Relaxed surfaces of ScP (P63/mmc)

Miller indices refer to the conventional cell with roughly a = 3.7 Å, c = 12.8 Å. A slab's termination, or an adsorbate's site, needn't be the most stable one. Unless it was free, the lattice is the bulk crystal's, which may come from another functional.

A (10-10) slab (12 P and 12 Sc atoms), relaxed in RPBE:
24
Lattice="3.7746 0 0 0 12.7012 0 0 0 25.7964" pbc="T T F"
P 1.887 3.175 7.719
Sc 0 1.603 8.662
Sc 0 4.748 8.662
P 1.887 6.378 9.591
P 1.887 12.673 9.591
Sc 0 7.772 10.761
Sc 0 11.28 10.761
P 0 3.175 10.87
P 1.887 9.526 11.583
Sc 1.887 1.539 11.811
Sc 1.887 4.812 11.811
P 0 0 12.898
P 0 6.351 12.898
Sc 1.887 7.89 13.986
Sc 1.887 11.162 13.986
P 1.887 3.175 14.213
P 0 9.526 14.927
Sc 0 1.421 15.036
Sc 0 4.929 15.036
P 1.887 0.028 16.205
P 1.887 6.323 16.205
Sc 0 7.953 17.135
Sc 0 11.098 17.135
P 1.887 9.526 18.077

A (10-10) slab with N added as an adsorbate (1 N, 24 P and 24 Sc atoms), relaxed in RPBE with the first 32 atoms held:
49
Lattice="7.5493 0 0 0 12.7012 0 0 0 25.7964" pbc="T T F"
P 1.887 3.175 6.469
P 5.662 3.175 6.469
Sc 0 1.603 7.412
Sc 3.775 1.603 7.412
Sc 0 4.748 7.412
Sc 3.775 4.748 7.412
P 1.887 6.378 8.341
P 5.662 6.378 8.341
P 1.887 12.673 8.341
P 5.662 12.673 8.341
Sc 0 7.772 9.511
Sc 3.775 7.772 9.511
Sc 0 11.28 9.511
Sc 3.775 11.28 9.511
P 0 3.175 9.62
P 3.775 3.175 9.62
P 1.887 9.526 10.333
P 5.662 9.526 10.333
Sc 1.887 1.539 10.561
Sc 5.662 1.539 10.561
Sc 1.887 4.812 10.561
Sc 5.662 4.812 10.561
P 0 0 11.648
P 3.775 0 11.648
P 0 6.351 11.648
P 3.775 6.351 11.648
Sc 1.887 7.89 12.736
Sc 5.662 7.89 12.736
Sc 1.887 11.162 12.736
Sc 5.662 11.162 12.736
P 1.887 3.175 12.963
P 5.662 3.175 12.963
P 0.013 9.525 13.735
P 3.761 9.525 13.734
Sc 0.025 1.444 13.761
Sc 3.75 1.444 13.761
Sc 3.794 4.94 13.787
Sc 7.53 4.94 13.787
P 1.888 6.327 14.828
P 5.662 0.086 14.924
P 1.887 0.009 14.989
P 5.662 6.318 14.999
Sc 3.89 11.158 15.84
Sc 7.433 11.159 15.84
Sc 0.026 7.931 15.994
Sc 3.749 7.931 15.992
P 5.662 9.574 16.916
P 1.887 9.725 16.895
N 1.888 8.084 17.1
